Relaxed crystal structures

Li2SrSnTe4 (I-42m), relaxed in HSE06+D3:
{"group": "I-42m", "cell": {"a": 7.509, "c": 8.383}, "sites": [["Li", "4d", 0, 0.5, 0.25], ["Sr", "2a", 0, 0, 0], ["Sn", "2b", 0, 0, 0.5], ["Te", "8i", 0.2116, 0.2116, 0.3183]]}

MgCdZn2Te4 (I-42m), relaxed in HSE06+D3:
{"group": "I-42m", "cell": {"a": 6.188, "c": 12.56}, "sites": [["Mg", "2a", 0, 0, 0], ["Cd", "2b", 0, 0, 0.5], ["Zn", "4d", 0, 0.5, 0.25], ["Te", "8i", 0.2464, 0.2464, 0.1332]]}

Li2BaSnTe4 (I-42m), relaxed in HSE06+D3:
{"group": "I-42m", "cell": {"a": 7.582, "c": 8.653}, "sites": [["Li", "4d", 0, 0.5, 0.25], ["Ba", "2a", 0, 0, 0], ["Sn", "2b", 0, 0, 0.5], ["Te", "8i", 0.2087, 0.2087, 0.3216]]}

Cu2BeSiTe4 (I-42m), relaxed in HSE06+D3:
{"group": "I-42m", "cell": {"a": 5.694, "c": 11.804}, "sites": [["Cu", "4d", 0, 0.5, 0.25], ["Be", "2a", 0, 0, 0], ["Si", "2b", 0, 0, 0.5], ["Te", "8i", 0.2433, 0.2433, 0.1223]]}
